Relaxed structures from a DFT study of a Si vacancy near the interface of Si4O5N2 on Si(001)

They can include metastable forms and reference structures, such as a clean host or a free molecule. Learned potentials proposed many of the starting structures, and made any amorphous part.

A periodic cell (H6N22O54Si153), relaxed in HSE06:
235
Lattice="11.5491 0 0 0 11.5491 0 -0.5436 -0.5228 28.8671" pbc="T T T"
O 10.893 7.264 0.166
O 0.366 11.313 0.351
O 3.264 11.286 0.356
Si 10.275 11.388 0.541
Si 9.282 3.809 0.581
O 5.106 5.993 0.628
Si 2.174 3.542 0.672
Si 4.547 7.508 0.681
Si 4.9 11.213 0.661
Si 5.149 3.27 0.843
Si 9.453 7.416 1.006
Si 2.249 7.556 1.058
Si 1.816 11.321 1.162
Si 9.544 1.763 1.839
O 5.546 8.037 1.852
Si 9.526 9.537 1.994
Si 5.446 1.439 2.146
Si 5.428 5.215 2.074
Si 1.772 5.495 2.063
Si 9.36 5.487 2.24
Si 1.819 1.807 2.252
Si 5.469 9.608 2.346
Si 1.784 9.387 2.417
Si 7.551 1.699 3.266
Si 11.337 1.831 3.435
Si 7.365 5.583 3.427
Si 7.574 9.633 3.403
Si 11.377 5.524 3.458
Si 3.608 5.522 3.561
Si 11.312 9.403 3.556
Si 3.667 1.688 3.662
Si 3.622 9.459 3.819
Si 7.468 3.627 4.737
Si 7.432 7.596 4.703
Si 7.568 -0.081 4.825
Si 11.351 11.411 4.793
Si 11.361 3.67 4.889
Si 11.318 7.443 4.87
Si 3.664 3.652 4.965
Si 3.571 7.406 5.02
Si 3.634 11.391 5.056
Si 9.341 7.543 6.13
Si 9.467 -0.105 6.195
Si 5.629 3.652 6.232
Si 9.389 3.694 6.167
Si 5.59 7.529 6.206
Si 1.665 11.336 6.246
Si 5.649 11.403 6.227
Si 1.706 3.616 6.302
Si 1.578 7.334 6.413
Si 9.29 5.646 7.478
Si 9.424 9.485 7.508
Si 1.748 1.674 7.595
Si 5.639 1.745 7.598
Si 9.472 1.796 7.571
Si 5.603 5.609 7.562
Si 1.688 9.4 7.561
Si 5.604 9.465 7.56
Si 1.517 5.353 7.922
Si 3.699 1.732 8.921
Si -0.14 1.831 8.929
Si 7.558 1.767 8.938
Si 3.641 9.474 8.879
Si 7.529 9.502 8.912
Si 11.339 9.539 8.898
Si 3.657 5.585 8.954
Si 7.496 5.647 8.96
Si 0.115 3.927 9.961
Si 3.679 -0.182 10.283
Si -0.16 -0.102 10.31
Si 7.541 -0.144 10.316
Si 3.792 3.648 10.28
Si 7.607 3.701 10.254
Si 3.663 7.578 10.257
Si 7.532 7.603 10.283
Si -0.183 7.712 10.319
Si 9.652 3.799 11.394
Si 1.843 3.693 11.577
Si 5.702 3.684 11.634
Si 1.755 7.579 11.648
Si 5.588 7.671 11.608
Si 9.461 7.668 11.634
Si 1.782 -0.153 11.675
Si 5.587 -0.151 11.659
Si 9.48 -0.101 11.668
Si 5.575 5.702 12.832
Si 9.538 5.652 12.789
Si 9.547 1.887 12.928
Si 1.791 5.602 12.937
Si 1.779 1.792 13.018
Si 5.619 1.77 13.01
Si 1.819 9.487 13.074
Si 5.635 9.538 13.108
Si 9.462 9.559 13.076
Si 7.568 5.788 13.997
Si -0.177 5.466 14.223
Si 7.573 1.784 14.309
Si 3.728 5.692 14.287
Si -0.146 1.754 14.397
Si 3.709 1.847 14.404
Si -0.135 9.449 14.391
Si 3.732 9.485 14.519
Si 7.574 9.662 14.512
Si 7.366 3.89 15.257
Si -0.095 7.385 15.512
Si 7.573 7.561 15.548
Si 3.638 3.832 15.726
Si -0.168 -0.19 15.779
Si 3.746 -0.063 15.791
Si -0.236 3.645 15.808
Si 3.768 7.49 15.85
Si 7.655 0.044 16.021
Si 9.093 3.881 16.731
Si 5.654 4.467 16.766
Si 9.514 7.092 16.755
Si 5.822 6.816 16.911
Si 1.72 6.895 16.907
Si 1.76 0.224 17
H 1.744 1.723 17.002
Si 1.731 4.392 17.047
Si 5.591 0.012 17.284
N 9.317 5.444 17.404
Si 9.698 -0.008 17.458
O 8.318 2.778 17.75
O 1.409 7.85 18.213
O 5.379 10.162 18.178
O 6.069 3.978 18.313
N 5.656 1.383 18.411
N 9.774 7.656 18.39
O 9.488 10.253 18.423
O 10.255 1.133 18.531
O 2 3.735 18.537
O 6.33 7.004 18.465
Si 6.919 2.622 18.583
Si 9.714 6.035 18.938
Si 1.858 -0.024 19.339
Si 9.401 8.964 19.394
O 11.142 5.481 19.461
O 3.438 8.702 19.535
Si 4.446 9.977 19.521
N 3.573 -0.071 19.587
Si 1.834 8.396 19.667
Si 4.55 1.353 19.777
N 1.059 1.513 19.933
Si 7.159 7.092 19.858
Si 10.885 1.335 20.032
Si 1.934 3.066 20.018
N 7.819 8.694 20
N 1.211 10.013 20.031
O 7.422 2.323 20.083
N 8.5 5.955 20.115
N 3.489 2.543 20.569
O 1.374 7.132 20.667
O 10.396 9.046 20.724
O 7.572 -0.288 20.827
Si 0.456 5.736 20.814
O 5.427 9.735 20.78
O 10.638 0.003 20.9
O 10.164 2.496 20.91
H 6.149 6.869 20.896
O 1.334 4.325 20.957
Si 7.024 9.757 21.063
Si 7.056 1.204 21.218
Si -0.076 10.201 21.16
N 5.377 1.183 21.322
Si 9.02 5.669 21.723
N 10.756 5.902 22.028
H 2.916 0.518 22.068
Si 3.889 1.613 22.064
O 8.653 4.172 22.203
Si 9.259 2.682 22.265
O 7.987 1.685 22.445
O 8.079 6.695 22.552
O 7.295 9.261 22.594
O 0.553 10.356 22.658
Si 7.206 7.813 23.315
O 5.62 7.428 23.375
O 3.967 2.019 23.643
O 10.147 2.439 23.584
H 1.228 4.724 23.737
Si 10.945 6.17 23.724
O 10.782 7.747 24.097
Si 0.997 10.879 24.154
H 7.061 4.37 24.348
N 0.835 5.453 24.317
O 2.495 -0.059 24.36
O 9.622 5.541 24.444
O 3.215 8.071 24.353
O 0.024 0.53 24.608
Si 4.696 7.498 24.703
Si 3.575 1.029 24.915
N 7.805 7.745 24.921
Si 10.468 1.647 24.952
N 0.869 9.478 25.128
N 7.099 4.942 25.178
Si 8.366 6.087 25.313
O 4.601 6.013 25.382
Si 10.897 8.75 25.37
O 4.882 0.24 25.454
O 9.769 9.896 25.482
O 9.199 0.898 25.628
Si 2.18 8.483 25.553
N 5.356 8.602 25.846
O 10.997 2.751 25.995
Si 1.324 5.532 25.97
O 3.024 1.955 26.121
Si 7.036 8.819 26.051
N 7.248 10.541 26.062
Si 5.726 5.129 26.18
O 1.785 7.059 26.219
Si 8.879 11.001 26.283
O 2.457 4.46 26.399
Si 5.894 -0.108 26.691
O 10.886 7.9 26.74
O 2.938 9.35 26.672
N 5.081 3.663 26.813
N 8.858 6.157 26.935
Si 3.385 3.28 27.018
N -0.021 5.233 27.01
Si 4.427 9.07 27.2
O 6.434 1.275 27.339
Si -0.425 3.595 27.359
O 6.287 6.007 27.437
Si 10.445 6.497 27.43
O 7.435 8.359 27.562
Si 7.618 6.777 27.949
N 5.067 10.503 27.922
O 9.202 10.997 27.876
Si 6.042 2.735 27.956
O 0.678 2.826 28.239
O 4.338 7.857 28.245
O 9.843 3.573 28.309
O 7.397 3.403 28.523
H 1.192 7.256 28.564
N 3.157 2.974 28.731

A periodic cell (H6N22O54Si153, charge -1, net moment 1 μB), relaxed in HSE06:
235
Lattice="11.5491 0 0 0 11.5491 0 -0.5436 -0.5228 28.8671" pbc="T T T"
O 10.893 7.269 0.168
O 0.366 11.317 0.357
O 3.262 11.291 0.364
Si 9.284 3.811 0.593
O 5.104 5.995 0.635
Si 10.274 11.391 0.556
Si 2.172 3.547 0.683
Si 4.547 7.511 0.69
Si 4.899 11.217 0.678
Si 5.147 3.276 0.857
Si 9.456 7.419 1.019
Si 2.251 7.559 1.075
Si 1.815 11.325 1.176
O 5.562 8.046 1.842
Si 9.544 1.768 1.853
Si 9.526 9.539 2.009
Si 5.428 5.221 2.088
Si 1.77 5.496 2.078
Si 5.451 1.445 2.158
Si 1.817 1.813 2.265
Si 9.362 5.49 2.252
Si 1.78 9.391 2.432
Si 5.47 9.609 2.36
Si 7.556 1.715 3.288
Si 7.366 5.587 3.442
Si 7.574 9.633 3.421
Si 11.336 1.84 3.453
Si 11.377 5.527 3.478
Si 3.608 5.523 3.574
Si 11.31 9.401 3.575
Si 3.668 1.689 3.672
Si 3.622 9.451 3.831
Si 7.442 7.596 4.725
Si 7.571 -0.075 4.835
Si 7.496 3.645 4.771
Si 11.349 11.415 4.804
Si 11.355 3.675 4.915
Si 11.304 7.444 4.896
Si 3.669 3.651 4.977
Si 3.559 7.401 5.043
Si 3.634 11.387 5.063
Si 9.467 -0.093 6.209
Si 5.637 3.661 6.24
Si 9.404 3.766 6.229
Si 5.588 7.527 6.213
Si 9.333 7.517 6.173
Si 5.651 11.405 6.236
Si 1.712 3.62 6.315
Si 1.665 11.326 6.255
Si 1.564 7.316 6.443
Si 9.432 9.489 7.511
Si 1.749 1.668 7.596
Si 5.645 1.75 7.603
Si 9.482 1.819 7.572
Si 5.616 5.613 7.577
Si 9.478 5.694 7.632
Si 1.668 9.393 7.577
Si 5.602 9.464 7.567
Si 1.492 5.329 7.967
Si 3.701 1.73 8.923
Si -0.134 1.82 8.938
Si 7.567 1.776 8.94
Si 7.532 5.662 8.932
Si 3.633 9.465 8.878
Si 7.532 9.499 8.912
Si 11.326 9.497 8.934
Si 3.659 5.583 8.95
Si 0.145 3.937 9.924
Si 11.32 7.508 10.142
Si 7.617 3.721 10.242
Si 3.676 -0.187 10.28
Si -0.161 -0.12 10.299
Si 7.544 -0.141 10.311
Si 3.798 3.648 10.281
Si 3.639 7.57 10.261
Si 7.532 7.599 10.286
Si 9.673 3.814 11.368
Si 1.844 3.687 11.57
Si 5.713 3.688 11.626
Si 1.676 7.569 11.583
Si 5.577 7.673 11.597
Si 9.498 7.677 11.585
Si 1.776 -0.161 11.67
Si 5.588 -0.152 11.652
Si 9.484 -0.099 11.663
Si 5.575 5.706 12.826
Si 9.541 5.67 12.763
Si 9.553 1.898 12.908
Si 1.786 5.613 12.909
Si 1.782 1.787 13.009
Si 5.622 1.771 13.001
Si 1.806 9.46 13.043
Si 5.631 9.535 13.1
Si 9.464 9.548 13.053
Si 7.574 5.79 13.98
Si -0.179 5.468 14.204
Si 7.58 1.787 14.296
Si 3.719 5.696 14.27
Si -0.145 1.756 14.385
Si 3.71 1.847 14.396
Si -0.138 9.45 14.376
Si 3.719 9.48 14.497
Si 7.579 9.658 14.495
Si 7.367 3.893 15.245
Si -0.095 7.385 15.5
Si 7.575 7.56 15.536
Si 3.635 3.835 15.713
Si -0.171 -0.19 15.768
Si 3.744 -0.069 15.778
Si -0.237 3.649 15.793
Si 3.767 7.491 15.837
Si 7.655 0.042 16.008
Si 9.093 3.882 16.72
Si 9.514 7.091 16.744
Si 5.653 4.468 16.753
Si 5.822 6.817 16.898
Si 1.719 6.895 16.894
Si 1.759 0.224 16.988
H 1.747 1.724 17.007
Si 1.728 4.392 17.036
Si 5.59 0.01 17.271
Si 9.696 -0.007 17.448
N 9.314 5.444 17.401
O 8.318 2.78 17.746
O 1.41 7.845 18.21
O 5.379 10.164 18.178
O 6.064 3.978 18.305
N 5.653 1.381 18.405
N 9.772 7.656 18.386
O 9.491 10.257 18.423
O 10.249 1.132 18.531
O 1.995 3.74 18.534
O 6.329 7.004 18.459
Si 6.916 2.623 18.572
Si 9.71 6.036 18.931
Si 1.855 -0.024 19.326
Si 9.401 8.965 19.387
O 11.136 5.481 19.462
O 3.436 8.703 19.536
Si 4.444 9.979 19.516
N 3.57 -0.07 19.587
Si 1.832 8.395 19.66
Si 4.547 1.353 19.769
Si 7.157 7.095 19.849
N 1.056 1.514 19.929
Si 10.883 1.335 20.027
Si 1.93 3.068 20.01
N 7.818 8.697 19.996
N 1.208 10.012 20.026
O 7.418 2.324 20.075
N 8.498 5.958 20.114
N 3.486 2.543 20.566
O 1.371 7.133 20.666
O 10.393 9.047 20.722
O 7.571 -0.287 20.828
Si 0.453 5.737 20.811
O 5.424 9.737 20.777
O 10.639 0.005 20.902
O 10.163 2.494 20.911
H 6.15 6.874 20.89
O 1.331 4.326 20.956
Si 7.022 9.758 21.058
Si 7.053 1.206 21.21
Si -0.076 10.202 21.156
N 5.375 1.185 21.316
Si 9.019 5.673 21.72
N 10.754 5.906 22.029
H 2.913 0.517 22.066
Si 3.887 1.611 22.058
O 8.655 4.175 22.203
Si 9.257 2.683 22.264
O 7.981 1.69 22.439
O 8.076 6.695 22.554
O 7.291 9.261 22.59
O 0.554 10.356 22.655
Si 7.204 7.815 23.317
O 5.617 7.43 23.38
O 3.968 2.017 23.639
O 10.138 2.438 23.588
H 1.241 4.747 23.733
Si 10.942 6.174 23.725
O 10.777 7.752 24.096
Si 0.995 10.88 24.153
N 0.831 5.459 24.32
O 2.492 -0.054 24.361
H 7.057 4.376 24.352
O 9.62 5.547 24.446
O 3.214 8.071 24.357
O 0.019 0.53 24.605
Si 4.696 7.501 24.71
Si 3.575 1.032 24.917
N 7.803 7.75 24.923
Si 10.464 1.648 24.956
N 0.867 9.479 25.127
N 7.098 4.946 25.183
Si 8.364 6.092 25.318
O 4.602 6.014 25.387
Si 10.895 8.752 25.372
O 4.88 0.24 25.458
O 9.768 9.898 25.489
O 9.198 0.898 25.635
Si 2.179 8.486 25.557
N 5.353 8.605 25.852
O 10.996 2.751 25.998
Si 1.322 5.534 25.976
O 3.026 1.962 26.12
Si 7.034 8.822 26.057
N 7.246 10.544 26.069
Si 5.726 5.131 26.19
O 1.787 7.061 26.223
Si 8.878 11.002 26.296
O 2.456 4.461 26.4
Si 5.889 -0.107 26.701
O 10.888 7.899 26.738
O 2.937 9.358 26.67
N 5.081 3.666 26.82
N 8.858 6.163 26.938
Si 3.384 3.283 27.028
N -0.024 5.234 27.011
Si 4.423 9.073 27.209
O 6.427 1.278 27.344
Si -0.426 3.596 27.366
O 6.289 6.011 27.442
Si 10.445 6.499 27.435
O 7.435 8.361 27.565
N 5.063 10.504 27.93
O 9.202 10.998 27.885
Si 6.04 2.739 27.971
Si 7.621 6.78 27.961
O 0.681 2.83 28.242
O 4.326 7.851 28.24
O 9.841 3.575 28.312
O 7.401 3.402 28.525
H 1.199 7.254 28.577
N 3.156 2.977 28.737

A periodic cell (H6N22O54Si153, charge -2), relaxed in HSE06:
235
Lattice="11.5491 0 0 0 11.5491 0 -0.5436 -0.5228 28.8671" pbc="T T T"
O 10.882 7.284 0.172
O 0.357 11.34 0.371
O 3.247 11.3 0.355
Si 9.272 3.826 0.6
Si 10.263 11.412 0.557
Si 2.163 3.564 0.697
O 5.07 6.008 0.659
Si 4.523 7.528 0.708
Si 4.877 11.235 0.704
Si 5.134 3.29 0.874
Si 9.447 7.435 1.033
Si 2.231 7.578 1.09
Si 1.81 11.344 1.189
Si 9.521 1.782 1.853
O 5.537 8.066 1.857
Si 9.508 9.566 2.004
Si 5.393 5.233 2.116
Si 1.756 5.513 2.095
Si 5.396 1.472 2.201
Si 1.812 1.832 2.278
Si 9.352 5.503 2.26
Si 1.777 9.413 2.447
Si 5.444 9.626 2.388
Si 7.524 1.718 3.283
Si 11.322 1.861 3.441
Si 7.346 5.595 3.439
Si 7.559 9.642 3.425
Si 11.363 5.543 3.496
Si 3.573 5.541 3.623
Si 11.296 9.437 3.561
Si 3.621 1.777 3.748
Si 3.6 9.465 3.876
Si 7.42 7.602 4.725
Si 7.561 -0.068 4.84
Si 7.418 3.637 4.753
Si 11.348 11.444 4.799
Si 11.355 3.675 4.918
Si 11.329 7.494 4.879
Si 3.521 3.741 5.125
Si 3.517 7.409 5.11
Si 3.622 11.428 5.072
Si 9.357 3.698 6.139
Si 9.344 7.522 6.12
Si 9.466 -0.105 6.204
Si 5.586 7.516 6.233
Si 5.643 11.422 6.241
Si 5.584 3.7 6.258
Si 1.658 11.431 6.264
Si 1.535 3.855 6.535
Si 1.512 7.352 6.521
Si 9.578 5.623 7.492
Si 1.697 9.474 7.536
Si 9.455 9.469 7.502
Si 1.716 1.777 7.604
Si 5.621 1.771 7.602
Si 9.465 1.802 7.566
Si 5.681 5.622 7.635
Si 5.613 9.472 7.561
Si 0.375 5.639 8.236
Si 3.589 5.64 8.779
Si 3.678 1.775 8.924
Si 7.553 1.765 8.932
Si 7.665 5.63 8.902
Si 3.648 9.481 8.875
Si 7.555 9.486 8.897
Si 11.37 9.497 8.911
Si -0.165 1.776 8.96
Si 0.01 3.838 10.039
Si -0.012 7.455 10.034
Si 3.774 3.748 10.2
Si 7.611 3.7 10.245
Si 3.744 7.537 10.196
Si -0.158 -0.155 10.307
Si 3.687 -0.164 10.261
Si 7.554 -0.158 10.301
Si 7.618 7.567 10.25
Si 1.844 3.679 11.541
Si 9.611 3.705 11.458
Si 9.625 7.568 11.483
Si 5.598 -0.156 11.64
Si 5.672 3.69 11.583
Si 1.811 7.558 11.561
Si 5.652 7.667 11.562
Si 1.796 -0.166 11.663
Si 9.49 -0.147 11.665
Si 9.559 5.622 12.762
Si 5.596 5.7 12.797
Si 1.809 5.597 12.889
Si 1.799 1.787 12.995
Si 5.633 1.773 12.978
Si 9.536 1.819 12.96
Si 1.853 9.446 13.023
Si 9.534 9.46 12.991
Si 5.685 9.519 13.074
Si 7.588 5.779 13.968
Si -0.151 5.451 14.194
Si 7.568 1.752 14.313
Si 3.744 5.678 14.251
Si -0.124 1.73 14.387
Si 3.728 1.828 14.382
Si -0.095 9.421 14.356
Si 3.767 9.459 14.474
Si 7.637 9.617 14.454
Si 7.392 3.876 15.234
Si -0.075 7.365 15.495
Si 7.591 7.541 15.531
Si 3.659 3.818 15.699
Si -0.145 -0.22 15.759
Si 3.774 -0.092 15.762
Si -0.215 3.63 15.787
Si 3.786 7.473 15.821
Si 7.684 0 16
Si 9.113 3.867 16.713
Si 5.675 4.453 16.74
Si 9.532 7.076 16.738
Si 5.837 6.802 16.89
Si 1.742 6.878 16.885
Si 1.787 0.194 16.977
H 1.775 1.694 17.005
Si 1.753 4.376 17.024
Si 5.615 -0.024 17.263
Si 9.72 -0.027 17.437
N 9.329 5.429 17.402
O 8.339 2.766 17.745
O 1.432 7.823 18.21
O 5.388 10.137 18.181
O 6.078 3.955 18.296
N 5.677 1.353 18.401
N 9.787 7.641 18.386
O 9.515 10.244 18.427
O 10.27 1.117 18.523
O 2.014 3.729 18.531
O 6.337 6.99 18.456
Si 6.934 2.603 18.561
Si 9.718 6.022 18.93
Si 1.871 -0.04 19.317
Si 9.417 8.951 19.385
O 11.14 5.464 19.47
O 3.448 8.686 19.55
Si 4.456 9.962 19.518
N 3.584 -0.086 19.59
Si 1.843 8.378 19.659
Si 4.565 1.335 19.762
Si 7.166 7.088 19.843
N 1.072 1.501 19.925
Si 10.899 1.323 20.018
Si 1.946 3.055 20.004
N 7.832 8.687 19.992
N 1.22 9.997 20.024
O 7.432 2.313 20.07
N 8.505 5.952 20.115
N 3.502 2.528 20.561
O 1.377 7.119 20.669
O 10.405 9.036 20.726
O 7.587 -0.298 20.825
Si 0.459 5.723 20.815
O 5.439 9.725 20.779
O 10.653 -0.004 20.898
O 10.179 2.484 20.905
H 6.159 6.872 20.887
O 1.341 4.312 20.955
Si 7.037 9.747 21.054
Si 7.069 1.196 21.205
Si -0.063 10.193 21.154
N 5.391 1.173 21.314
Si 9.021 5.668 21.721
N 10.758 5.899 22.034
H 2.932 0.501 22.065
Si 3.902 1.599 22.053
O 8.663 4.166 22.196
Si 9.271 2.677 22.256
O 7.998 1.679 22.433
O 8.072 6.685 22.558
O 7.304 9.253 22.587
O 0.564 10.356 22.655
Si 7.205 7.812 23.321
O 5.615 7.44 23.388
O 3.976 2.011 23.634
O 10.151 2.443 23.583
H 1.23 4.742 23.747
Si 10.938 6.177 23.73
O 10.776 7.757 24.092
Si 0.998 10.883 24.155
N 0.826 5.462 24.329
O 2.493 -0.049 24.364
H 7.051 4.38 24.364
O 3.213 8.078 24.365
O 9.614 5.554 24.451
O 0.021 0.534 24.605
Si 4.695 7.51 24.722
Si 3.577 1.039 24.921
N 7.799 7.755 24.928
Si 10.467 1.653 24.956
N 0.865 9.483 25.13
N 7.091 4.953 25.192
Si 8.359 6.097 25.328
O 4.6 6.022 25.394
Si 10.889 8.758 25.37
O 4.877 0.247 25.469
O 9.762 9.905 25.48
O 9.194 0.902 25.617
Si 2.177 8.492 25.565
N 5.348 8.615 25.864
O 10.993 2.755 26.002
Si 1.314 5.54 25.986
O 3.022 1.976 26.114
Si 7.029 8.83 26.064
N 7.241 10.553 26.075
Si 5.721 5.137 26.203
O 1.78 7.068 26.227
Si 8.875 11.011 26.291
O 2.449 4.469 26.403
Si 5.883 -0.099 26.719
O 10.879 7.903 26.733
O 2.935 9.365 26.676
N 5.073 3.674 26.829
N 8.85 6.169 26.946
Si 3.376 3.292 27.038
N -0.034 5.241 27.016
Si 4.419 9.083 27.228
O 6.419 1.29 27.354
Si -0.434 3.601 27.374
Si 10.436 6.507 27.444
O 6.282 6.022 27.45
O 7.434 8.369 27.568
N 5.056 10.516 27.947
O 9.214 11.016 27.873
Si 6.029 2.749 27.989
Si 7.615 6.788 27.974
O 0.675 2.843 28.248
O 4.319 7.855 28.25
O 9.827 3.577 28.308
O 7.391 3.423 28.524
H 1.183 7.277 28.591
N 3.146 2.987 28.741

A periodic cell (H6N22O54Si153, charge -3, net moment 1 μB), relaxed in HSE06:
235
Lattice="11.5491 0 0 0 11.5491 0 -0.5436 -0.5228 28.8671" pbc="T T T"
O 10.893 7.284 0.168
O 0.367 11.339 0.343
O 3.257 11.297 0.338
Si 9.285 3.82 0.603
O 5.11 6.014 0.634
Si 10.275 11.408 0.562
Si 2.176 3.559 0.697
Si 4.545 7.527 0.695
Si 4.893 11.235 0.676
Si 5.154 3.286 0.87
Si 9.46 7.436 1.037
Si 2.251 7.572 1.085
Si 1.817 11.339 1.17
O 5.567 8.079 1.827
Si 9.543 1.779 1.864
Si 9.529 9.564 2.015
Si 5.433 5.236 2.093
Si 1.773 5.508 2.088
Si 5.439 1.449 2.167
Si 1.819 1.821 2.271
Si 9.365 5.5 2.259
Si 5.488 9.645 2.348
Si 1.785 9.413 2.435
Si 7.545 1.715 3.291
Si 7.579 9.637 3.432
Si 11.339 1.862 3.464
Si 11.38 5.54 3.493
Si 7.368 5.592 3.452
Si 3.616 5.543 3.582
Si 11.313 9.422 3.578
Si 3.663 1.732 3.694
Si 3.644 9.501 3.815
Si 7.474 7.598 4.746
Si 7.579 -0.072 4.848
Si 7.479 3.636 4.77
Si 11.353 11.435 4.815
Si 11.35 3.69 4.936
Si 11.318 7.472 4.897
Si 3.622 3.688 5.017
Si 3.591 7.457 5.008
Si 3.631 11.423 5.074
Si 9.475 -0.111 6.231
Si 5.617 3.684 6.244
Si 9.374 3.763 6.218
Si 9.358 7.45 6.202
Si 5.604 7.526 6.214
Si 5.651 11.418 6.245
Si 1.664 11.402 6.28
Si 1.672 3.761 6.388
Si 1.623 7.381 6.388
Si 9.467 9.447 7.518
Si 1.71 1.76 7.615
Si 5.631 1.768 7.609
Si 9.483 1.815 7.576
Si 5.614 5.621 7.609
Si 1.676 9.44 7.557
Si 5.614 9.467 7.569
Si 9.644 5.617 7.671
Si 1.312 5.548 8.017
Si 3.677 1.759 8.922
Si 7.561 1.773 8.939
Si 3.585 5.621 8.896
Si 7.6 5.635 8.871
Si 3.637 9.476 8.875
Si 7.555 9.478 8.907
Si -0.163 1.835 8.997
Si 11.358 9.44 8.963
Si -0.008 3.962 9.981
Si -0.078 7.357 10.04
Si 7.596 3.719 10.244
Si 3.668 -0.172 10.271
Si 7.548 -0.156 10.302
Si -0.165 -0.15 10.278
Si 3.725 3.691 10.262
Si 3.668 7.573 10.257
Si 7.594 7.557 10.258
Si 9.62 3.715 11.435
Si 9.61 7.604 11.498
Si 5.587 -0.157 11.639
Si 1.762 3.672 11.556
Si 5.664 3.691 11.592
Si 1.71 7.588 11.591
Si 5.625 7.661 11.568
Si 1.768 -0.163 11.669
Si 9.487 -0.139 11.662
Si 9.54 5.633 12.747
Si 5.578 5.7 12.813
Si 9.505 1.835 12.949
Si 1.788 5.605 12.891
Si 1.772 1.788 13.009
Si 5.606 1.771 12.985
Si 1.831 9.46 13.049
Si 9.488 9.474 13.003
Si 5.65 9.521 13.08
Si 7.579 5.779 13.97
Si -0.177 5.457 14.191
Si 7.547 1.752 14.315
Si 3.719 5.682 14.258
Si -0.158 1.732 14.386
Si 3.702 1.828 14.392
Si -0.131 9.433 14.36
Si 3.742 9.472 14.492
Si 7.605 9.631 14.465
Si 7.371 3.877 15.238
Si -0.095 7.372 15.493
Si 7.57 7.547 15.53
Si 3.642 3.821 15.705
Si -0.172 -0.213 15.766
Si 3.763 -0.085 15.78
Si -0.236 3.635 15.784
Si 3.77 7.479 15.826
Si 7.649 0.007 16.009
Si 9.097 3.872 16.713
Si 5.656 4.456 16.746
Si 9.514 7.084 16.734
Si 5.819 6.804 16.892
Si 1.723 6.882 16.881
Si 1.765 0.204 16.976
H 1.753 1.703 17.017
Si 1.732 4.38 17.021
Si 5.599 -0.017 17.276
Si 9.695 -0.021 17.439
N 9.31 5.436 17.402
O 8.325 2.777 17.76
O 1.419 7.825 18.214
O 5.38 10.146 18.203
O 6.061 3.964 18.309
N 5.662 1.362 18.417
N 9.77 7.648 18.389
O 9.492 10.254 18.44
O 10.247 1.12 18.533
O 1.994 3.737 18.535
O 6.321 6.993 18.463
Si 6.919 2.614 18.569
Si 9.705 6.028 18.925
Si 1.855 -0.035 19.312
Si 9.401 8.956 19.387
O 11.127 5.47 19.47
Si 4.441 9.969 19.531
N 3.568 -0.081 19.603
O 3.434 8.691 19.564
Si 1.829 8.383 19.658
Si 4.55 1.341 19.767
Si 7.154 7.088 19.844
N 1.056 1.506 19.929
Si 10.883 1.326 20.02
Si 1.929 3.059 20.002
N 7.816 8.689 20.001
N 1.205 10.002 20.023
O 7.416 2.322 20.081
N 8.496 5.953 20.116
N 3.485 2.536 20.564
O 1.366 7.124 20.673
O 10.39 9.041 20.731
O 7.568 -0.293 20.833
Si 0.45 5.727 20.811
O 5.422 9.729 20.797
O 10.64 0.002 20.907
O 10.166 2.487 20.911
H 6.154 6.868 20.894
O 1.329 4.316 20.959
Si 7.022 9.75 21.06
Si 7.051 1.202 21.21
Si -0.076 10.197 21.152
N 5.373 1.18 21.323
Si 9.017 5.668 21.718
N 10.752 5.898 22.032
H 2.913 0.512 22.071
Si 3.883 1.609 22.054
O 8.654 4.169 22.203
Si 9.258 2.677 22.261
O 7.983 1.683 22.44
O 8.076 6.688 22.559
O 7.299 9.257 22.593
O 0.558 10.358 22.653
Si 7.207 7.812 23.319
O 5.62 7.429 23.38
O 3.957 2.027 23.633
O 10.14 2.44 23.587
H 1.232 4.742 23.736
Si 10.939 6.174 23.727
O 10.777 7.755 24.089
Si 0.996 10.883 24.15
N 0.83 5.46 24.321
O 2.491 -0.047 24.363
H 7.056 4.382 24.357
O 3.216 8.071 24.351
O 9.618 5.55 24.452
O 0.021 0.534 24.603
Si 4.699 7.504 24.713
Si 3.576 1.043 24.916
N 7.804 7.753 24.924
Si 10.467 1.653 24.958
N 0.868 9.48 25.12
N 7.098 4.952 25.187
Si 8.364 6.097 25.328
O 4.886 0.251 25.441
O 4.605 6.018 25.387
Si 10.894 8.755 25.368
O 9.77 9.903 25.483
O 9.199 0.9 25.626
Si 2.181 8.488 25.551
N 5.353 8.613 25.848
O 10.999 2.755 25.999
Si 1.321 5.536 25.979
O 3.03 1.971 26.119
Si 7.033 8.828 26.057
N 7.246 10.551 26.059
Si 5.728 5.136 26.199
O 1.787 7.064 26.214
Si 8.878 11.006 26.297
O 2.458 4.465 26.394
Si 5.888 -0.098 26.695
O 10.89 7.899 26.729
O 2.939 9.367 26.655
N 5.082 3.673 26.822
N 8.859 6.172 26.943
Si 3.386 3.291 27.04
N -0.025 5.238 27.009
Si 4.422 9.082 27.21
O 6.426 1.29 27.328
Si -0.421 3.598 27.374
O 6.295 6.025 27.438
Si 10.446 6.504 27.442
O 7.438 8.37 27.561
N 5.06 10.517 27.914
O 9.204 11.007 27.879
Si 6.042 2.744 27.981
Si 7.625 6.791 27.975
O 0.697 2.842 28.235
O 4.317 7.851 28.225
O 9.844 3.575 28.311
O 7.411 3.408 28.51
H 1.204 7.265 28.583
N 3.162 2.988 28.74
